Relaxed crystal structures

AsO2 (C2/c), relaxed in r2SCAN+rVV10:
{"group": "C2/c", "cell": {"a": 11.355, "b": 4.47, "c": 5.012, "beta": 103.37}, "sites": [["As", "4c", 0.25, 0.25, 0], ["As", "4e", 0, 0.302, 0.25], ["O", "8f", 0.195, 0.0547, 0.6761], ["O", "8f", 0.0933, 0.4066, 0.9598]]}

AsON (I212121), relaxed in r2SCAN+rVV10:
{"group": "I2_12_12_1", "cell": {"a": 5.034, "b": 4.719, "c": 7.292}, "sites": [["As", "4c", 0, 0.25, 0.1078], ["O", "4a", 0.8449, 0, 0.25], ["N", "4b", 0.25, 0.0615, 0]]}

InAsO3 (R-3), relaxed in r2SCAN+rVV10:
{"group": "R-3", "cell": {"a": 5.236, "c": 18.838}, "sites": [["As", "6c", 0, 0, 0.1051], ["In", "6c", 0, 0, 0.3328], ["O", "18f", 0.3086, -0.0014, 0.0626]]}

InAs5O9 (P-3), relaxed in r2SCAN+rVV10:
{"group": "P-3", "cell": {"a": 5.247, "c": 21.628}, "sites": [["In", "2d", "1/3", "2/3", 0], ["As", "2c", 0, 0, 0.091], ["O", "6g", 0.3081, 0, 0.0542], ["As", "2d", "1/3", "2/3", 0.2074], ["As", "2d", "2/3", "1/3", 0.2066], ["O", "6g", 0.4608, 0.0013, 0.249], ["As", "2c", 0, 0, 0.393], ["As", "2d", "1/3", "2/3", 0.3933], ["O", "6g", 0.2115, 0.333, 0.435]]}

InAs5O9 (P-3), relaxed in r2SCAN+rVV10:
{"group": "P-3", "cell": {"a": 5.239, "c": 22.209}, "sites": [["In", "2d", "1/3", "2/3", 0], ["As", "2c", 0, 0, 0.0888], ["O", "6g", 0.3082, 0, 0.0529], ["As", "2d", "1/3", "2/3", 0.2022], ["As", "2d", "2/3", "1/3", 0.2021], ["O", "6g", 0.4548, 0.0002, 0.2429], ["As", "2c", 0, 0, 0.4102], ["As", "2d", "1/3", "2/3", 0.4102], ["O", "6g", 0.2128, 0.3337, 0.3694]]}

AsON (Pmn21), relaxed in r2SCAN+rVV10:
{"group": "Pmn2_1", "cell": {"a": 2.754, "b": 4.704, "c": 4.771}, "sites": [["As", "2a", 0, 0.1966, 0], ["O", "2a", 0, 0.5804, 0.3641], ["N", "2a", 0, 0.9372, 0.7145]]}
